Relaxed structures: Pnma Sr2Si(100) on I-42d CuGaS2(103)

2 cells of Sr2Si(100) on 2 of CuGaS2(103), with [010] along [010]; the film is strained by +3.6% and −0.4% in the plane and −1.1% along its normal. The learned potential PET-MAD placed the film on the substrate, for up to three pairs of terminations. DFT then relaxed up to 6 Å on each side of the interface, with the rest of the substrate held and the rest of the film rigid, and the same atoms of each slab alone.

The interface (32 Cu, 32 Ga, 64 S, 24 Si and 48 Sr atoms), relaxed in r2SCAN+rVV10:
200
Lattice="5.3055 0 0 0 19.0472 0 0 0 60.48" pbc="T T F"
S 3.842 0.803 6.555
S 1.189 10.327 6.555
S 1.322 6.67 7.374
S 3.975 16.194 7.374
Ga 2.185 8.774 7.569
Ga 4.838 18.298 7.569
S 1.344 3.039 8.28
S 3.997 12.563 8.28
Cu 2.83 1.152 8.521
Ga 2.302 5.022 8.476
Cu 0.177 10.675 8.521
Ga 4.955 14.546 8.476
S 3.956 8.917 9.006
S 1.304 18.44 9.006
Cu 0.097 7.101 9.28
Cu 2.75 16.625 9.28
S 4.076 5.278 9.8
S 1.424 14.801 9.8
Ga 0.002 3.321 10.08
Ga 2.654 12.845 10.08
S 3.947 1.549 10.487
S 1.295 11.072 10.487
Ga 2.679 9.28 10.858
Ga 0.026 18.803 10.858
S 1.323 7.458 11.2
S 3.976 16.982 11.2
Cu 2.633 5.607 11.553
Cu 5.286 15.131 11.553
S 1.314 3.783 11.937
S 3.967 13.306 11.937
Cu 2.653 1.97 12.312
Cu 0 11.493 12.312
S 1.326 0.145 12.677
S 3.979 9.669 12.677
Ga 0 7.84 13.04
Ga 2.653 17.364 13.04
S 3.977 6.013 13.404
S 1.324 15.537 13.404
Ga 0 4.187 13.769
Ga 2.653 13.71 13.769
S 3.979 2.358 14.132
S 1.326 11.881 14.132
Cu 0 0.533 14.497
Cu 2.653 10.057 14.497
S 1.329 8.23 14.861
S 3.982 17.754 14.861
Cu 2.653 6.403 15.226
Cu 0 15.927 15.226
S 1.326 4.579 15.591
S 3.979 14.102 15.591
Ga 2.653 2.75 15.954
Ga 0 12.274 15.954
S 1.324 0.923 16.319
S 3.977 10.447 16.319
Ga 0 8.62 16.683
Ga 2.653 18.144 16.683
S 3.979 6.791 17.046
S 1.326 16.315 17.046
Cu 0 4.967 17.411
Cu 2.653 14.49 17.411
S 3.982 3.14 17.776
S 1.329 12.664 17.776
Cu 0 1.313 18.14
Cu 2.653 10.837 18.14
S 1.326 9.012 18.506
S 3.979 18.536 18.506
Ga 2.653 7.183 18.869
Ga 0 16.707 18.869
S 1.324 5.357 19.233
S 3.977 14.88 19.233
Ga 2.653 3.53 19.597
Ga 0 13.054 19.597
S 1.326 1.701 19.96
S 3.979 11.225 19.96
Cu 0 9.4 20.326
Cu 2.653 18.924 20.326
S 3.982 7.573 20.69
S 1.329 17.097 20.69
Cu 0 5.747 21.054
Cu 2.653 15.27 21.054
S 3.979 3.922 21.42
S 1.326 13.446 21.42
Ga 0 2.093 21.783
Ga 2.653 11.617 21.783
S 3.977 0.267 22.147
S 1.324 9.79 22.147
Ga 2.653 7.963 22.511
Ga 0 17.487 22.511
S 1.326 6.135 22.874
S 3.979 15.658 22.874
Cu 2.653 4.31 23.24
Cu 0 13.834 23.24
S 1.329 2.483 23.604
S 3.982 12.007 23.604
Cu 2.653 0.657 23.968
Cu 0 10.18 23.968
S 3.995 8.341 24.335
S 1.351 17.863 24.333
Ga 0.052 6.538 24.771
Ga 2.735 16.068 24.772
S 1.358 14.236 25.035
S 3.935 4.726 25.057
Ga 5.195 2.864 25.331
Ga 2.642 12.394 25.389
S 1.383 10.523 25.734
S 3.943 1.012 25.806
Cu 5.301 18.226 26.132
Cu 2.647 8.643 26.158
S 1.306 6.881 26.642
S 4.063 16.388 26.613
Cu 2.759 5.103 26.979
Cu 0.304 14.667 26.99
S 1.176 3.249 27.19
S 4.07 12.774 27.17
Ga 2.532 1.385 27.596
Ga 0.079 10.853 27.559
S 3.987 9.114 27.939
S 1.315 18.571 27.957
Cu 4.465 3.487 28.335
Cu 2.117 13.035 28.337
Ga 0.178 7.465 28.73
Ga 3.028 17.086 28.663
S 3.957 5.606 28.899
S 1.626 15.134 28.912
S 1.093 11.448 29.502
S 3.301 2.04 29.622
Sr 4.467 14.219 29.808
Sr 1.422 4.602 29.857
Sr 0.374 0.547 30.605
Sr 3.895 10.249 30.645
Cu 1.244 7.812 30.866
Cu 3.398 17.384 30.992
Sr 2.004 14.866 32.62
Si 0.062 3.483 32.657
Si 2.332 8.508 32.709
Si 4.602 13.038 32.693
Si 2.237 17.988 32.785
Sr 2.649 5.464 33.078
Sr 2.659 1.797 33.835
Sr 2.076 11.337 33.99
Sr 5.018 8.026 34.304
Sr 4.897 17.368 34.348
Sr 5.074 4.063 35.674
Sr 4.92 13.58 35.671
Si 4.991 1.008 36.309
Si 2.339 5.766 36.263
Si 4.991 10.531 36.309
Si 2.339 15.29 36.263
Sr 2.337 8.864 37.054
Sr 2.337 18.388 37.054
Sr 2.34 3.169 38.15
Sr 2.34 12.693 38.15
Sr 4.994 6.548 38.422
Sr 4.994 16.072 38.422
Sr 4.992 0.857 39.517
Sr 4.992 10.381 39.517
Si 4.993 3.953 40.31
Si 2.339 8.716 40.261
Si 4.993 13.476 40.31
Si 2.339 18.24 40.261
Sr 2.341 5.619 41.055
Sr 2.341 15.143 41.055
Sr 2.338 1.791 42.151
Sr 2.338 11.314 42.151
Sr 4.99 7.935 42.42
Sr 4.99 17.459 42.42
Sr 4.992 4.103 43.516
Sr 4.992 13.627 43.516
Si 4.991 1.008 44.31
Si 2.339 5.766 44.263
Si 4.991 10.531 44.31
Si 2.339 15.29 44.263
Sr 2.337 8.864 45.055
Sr 2.337 18.388 45.055
Sr 2.34 3.169 46.151
Sr 2.34 12.693 46.151
Sr 4.994 6.548 46.422
Sr 4.994 16.072 46.422
Sr 4.992 0.857 47.518
Sr 4.992 10.381 47.518
Si 4.993 3.953 48.31
Si 2.339 8.716 48.262
Si 4.993 13.476 48.31
Si 2.339 18.24 48.262
Sr 2.341 5.626 48.998
Sr 2.341 15.149 48.998
Sr 2.345 1.782 50.187
Sr 2.345 11.306 50.187
Sr 4.996 7.957 50.486
Sr 4.996 17.481 50.486
Sr 4.996 4.25 51.499
Sr 4.996 13.774 51.499
Si 2.344 5.699 52.14
Si 2.344 15.223 52.14
Si 4.992 1.103 52.541
Si 4.992 10.627 52.541
Sr 2.337 8.532 53.239
Sr 2.337 18.056 53.239
Sr 2.339 2.953 53.822
Sr 2.339 12.477 53.822

The strained slab of Pnma Sr2Si(100) alone (24 Si and 48 Sr atoms), relaxed in r2SCAN+rVV10:
72
Lattice="5.3055 0 0 0 19.0472 0 0 0 38.4" pbc="T T F"
Sr 5.005 6.654 7.658
Sr 5.008 16.179 7.66
Sr 5.002 1.063 8.191
Sr 5.003 10.586 8.186
Si 2.352 8.488 8.917
Si 2.351 18.011 8.921
Si 5.006 3.902 9.359
Si 5.009 13.424 9.357
Sr 2.353 5.351 9.964
Sr 2.356 14.874 9.965
Sr 2.35 11.16 10.947
Sr 2.353 1.638 10.951
Sr 5.005 7.804 11.316
Sr 5.01 17.327 11.317
Sr 5.007 3.956 12.477
Sr 5.007 13.48 12.477
Si 5.006 0.886 13.222
Si 2.355 5.644 13.176
Si 5.006 10.41 13.222
Si 2.355 15.168 13.176
Sr 2.352 8.742 13.967
Sr 2.352 18.266 13.967
Sr 2.355 3.048 15.063
Sr 2.355 12.571 15.063
Sr 5.01 6.427 15.335
Sr 5.01 15.95 15.335
Sr 5.007 0.735 16.43
Sr 5.007 10.259 16.43
Si 5.008 3.831 17.223
Si 2.354 8.595 17.174
Si 5.008 13.354 17.223
Si 2.354 18.118 17.174
Sr 2.356 5.498 17.968
Sr 2.356 15.021 17.968
Sr 2.354 1.669 19.064
Sr 2.354 11.193 19.064
Sr 5.005 7.814 19.333
Sr 5.005 17.337 19.333
Sr 5.007 3.981 20.429
Sr 5.007 13.505 20.429
Si 5.006 0.886 21.223
Si 2.355 5.644 21.176
Si 5.006 10.41 21.223
Si 2.355 15.168 21.176
Sr 2.352 8.742 21.968
Sr 2.352 18.266 21.968
Sr 2.355 3.048 23.064
Sr 2.355 12.571 23.064
Sr 5.01 6.427 23.335
Sr 5.01 15.95 23.335
Sr 5.007 0.735 24.431
Sr 5.007 10.259 24.431
Si 5.008 3.831 25.223
Si 2.354 8.595 25.175
Si 5.008 13.354 25.223
Si 2.354 18.118 25.175
Sr 2.356 5.504 25.911
Sr 2.356 15.027 25.911
Sr 2.361 1.66 27.1
Sr 2.361 11.184 27.1
Sr 5.011 7.835 27.399
Sr 5.011 17.359 27.399
Sr 5.012 4.128 28.412
Sr 5.012 13.652 28.412
Si 2.36 5.577 29.053
Si 2.36 15.101 29.053
Si 5.008 0.981 29.454
Si 5.008 10.505 29.454
Sr 2.352 8.411 30.151
Sr 2.352 17.934 30.151
Sr 2.354 2.831 30.735
Sr 2.354 12.355 30.735

The interface (32 Cu, 32 Ga, 64 S, 24 Si and 48 Sr atoms), relaxed in r2SCAN+rVV10:
200
Lattice="5.3055 0 0 0 19.0472 0 0 0 60.48" pbc="T T F"
S 3.676 8.848 6.7
S 1.023 18.371 6.7
Cu 2.532 0.661 7.327
S 3.888 5.256 7.318
Cu 5.185 10.185 7.327
S 1.235 14.78 7.318
Cu 4.878 7.234 7.72
Cu 2.226 16.758 7.72
Ga 4.896 3.707 8.404
Ga 2.243 13.23 8.404
S 4.034 1.616 8.486
S 1.381 11.139 8.486
Ga 2.722 9.225 8.676
Ga 0.069 18.748 8.676
S 1.332 7.414 9.108
S 3.985 16.937 9.108
Cu 2.847 5.596 9.313
Cu 0.194 15.12 9.313
S 1.325 3.845 9.844
S 3.978 13.369 9.844
Cu 2.58 1.969 10.245
Cu 5.233 11.492 10.245
S 1.306 0.111 10.593
S 3.959 9.635 10.593
Ga 0.02 7.828 10.93
Ga 2.673 17.352 10.93
S 3.961 6.007 11.292
S 1.308 15.53 11.292
Ga 0.003 4.203 11.697
Ga 2.655 13.726 11.697
S 3.979 2.358 12.04
S 1.326 11.881 12.04
Cu 0 0.533 12.406
Cu 2.653 10.057 12.406
S 1.329 8.23 12.77
S 3.982 17.754 12.77
Cu 2.653 6.403 13.134
Cu 0 15.927 13.134
S 1.326 4.579 13.5
S 3.979 14.102 13.5
Ga 2.653 2.75 13.863
Ga 0 12.274 13.863
S 1.324 0.923 14.227
S 3.977 10.447 14.227
Ga 0 8.62 14.591
Ga 2.653 18.144 14.591
S 3.979 6.791 14.954
S 1.326 16.315 14.954
Cu 0 4.967 15.32
Cu 2.653 14.49 15.32
S 3.982 3.14 15.684
S 1.329 12.664 15.684
Cu 0 1.313 16.048
Cu 2.653 10.837 16.048
S 1.326 9.012 16.414
S 3.979 18.536 16.414
Ga 2.653 7.183 16.777
Ga 0 16.707 16.777
S 1.324 5.357 17.141
S 3.977 14.88 17.141
Ga 2.653 3.53 17.506
Ga 0 13.054 17.506
S 1.326 1.701 17.869
S 3.979 11.225 17.869
Cu 0 9.4 18.234
Cu 2.653 18.924 18.234
S 3.982 7.573 18.598
S 1.329 17.097 18.598
Cu 0 5.747 18.963
Cu 2.653 15.27 18.963
S 3.979 3.922 19.328
S 1.326 13.446 19.328
Ga 0 2.093 19.691
Ga 2.653 11.617 19.691
S 3.977 0.267 20.056
S 1.324 9.79 20.056
Ga 2.653 7.963 20.42
Ga 0 17.487 20.42
S 1.326 6.135 20.783
S 3.979 15.658 20.783
Cu 2.653 4.31 21.148
Cu 0 13.834 21.148
S 1.329 2.483 21.513
S 3.982 12.007 21.513
Cu 2.653 0.657 21.877
Cu 0 10.18 21.877
S 3.979 8.356 22.243
S 1.326 17.879 22.243
Ga 0 6.527 22.605
Ga 2.653 16.05 22.605
S 3.977 4.7 22.97
S 1.324 14.224 22.97
Ga 0 2.873 23.334
Ga 2.653 12.397 23.334
S 3.979 1.045 23.697
S 1.326 10.568 23.697
Cu 2.63 8.721 24.048
Cu 0.002 18.271 24.06
S 1.327 6.894 24.426
S 3.998 16.439 24.41
Cu 5.298 14.6 24.802
Cu 2.704 5.089 24.882
S 1.311 3.275 25.158
S 3.949 12.786 25.206
Ga 2.693 1.474 25.51
Ga 0.001 10.955 25.488
S 3.988 9.125 25.839
S 1.357 18.672 25.842
Ga 5.286 7.235 26.242
Ga 2.676 16.82 26.236
S 1.321 15.013 26.59
S 3.928 5.527 26.784
Cu 5.29 3.704 27.015
Cu 2.717 13.221 27.125
S 3.875 1.911 27.39
S 1.172 11.407 27.431
Cu 0.025 0.202 27.581
Cu 2.666 9.419 27.624
S 1.34 7.606 28.012
S 4.018 17.361 28.021
Ga 4.508 11.831 28.54
Ga 1.747 1.731 28.651
S 1.483 4.043 28.693
Ga 0.216 15.645 28.66
Ga 2.875 6.037 28.94
S 3.839 13.868 29.056
S 3.715 10.054 29.562
Sr 1.961 17.75 30.131
Sr 1.033 9.202 30.325
Sr 0.404 5.09 31.008
Sr 1.426 14.034 31.07
Si 3.109 6.8 31.508
S 1.061 0.39 32.321
Si 3.71 16.181 32.365
Sr 3.669 10.021 32.673
Si 1.017 11.461 32.661
Si 1.067 2.602 32.76
Sr 3.729 0.478 33.081
Sr 3.542 4.224 33.972
Sr 3.848 13.517 34.067
Sr 1.066 16.876 34.125
Sr 1.106 7.712 34.295
Sr 1.06 1.726 35.644
Sr 1.088 11.316 35.638
Si 3.723 0.093 36.216
Si 3.723 9.617 36.216
Si 1.069 4.852 36.263
Si 1.069 14.375 36.263
Sr 3.721 6.519 37.008
Sr 3.721 16.043 37.008
Sr 3.724 2.69 38.104
Sr 3.724 12.214 38.104
Sr 1.073 8.835 38.375
Sr 1.073 18.358 38.375
Sr 1.07 5.002 39.471
Sr 1.07 14.526 39.471
Si 3.723 6.667 40.215
Si 3.723 16.19 40.215
Si 1.071 1.907 40.263
Si 1.071 11.431 40.263
Sr 3.725 0.24 41.009
Sr 3.725 9.764 41.009
Sr 3.722 4.069 42.104
Sr 3.722 13.592 42.104
Sr 1.068 7.448 42.374
Sr 1.068 16.971 42.374
Sr 1.07 1.756 43.47
Sr 1.07 11.28 43.47
Si 3.723 0.093 44.217
Si 3.723 9.617 44.217
Si 1.069 4.852 44.263
Si 1.069 14.375 44.263
Sr 3.721 6.519 45.008
Sr 3.721 16.043 45.008
Sr 3.724 2.69 46.104
Sr 3.724 12.214 46.104
Sr 1.073 8.835 46.376
Sr 1.073 18.358 46.376
Sr 1.07 5.002 47.471
Sr 1.07 14.526 47.471
Si 3.723 6.667 48.215
Si 3.723 16.19 48.215
Si 1.071 1.907 48.264
Si 1.071 11.431 48.264
Sr 3.725 0.234 48.951
Sr 3.725 9.757 48.951
Sr 3.729 4.077 50.14
Sr 3.729 13.601 50.14
Sr 1.074 7.426 50.439
Sr 1.074 16.95 50.439
Sr 1.075 1.61 51.453
Sr 1.075 11.133 51.453
Si 3.728 0.16 52.094
Si 3.728 9.684 52.094
Si 1.071 4.756 52.495
Si 1.071 14.28 52.495
Sr 3.721 6.851 53.192
Sr 3.721 16.374 53.192
Sr 3.723 2.906 53.775
Sr 3.723 12.43 53.775
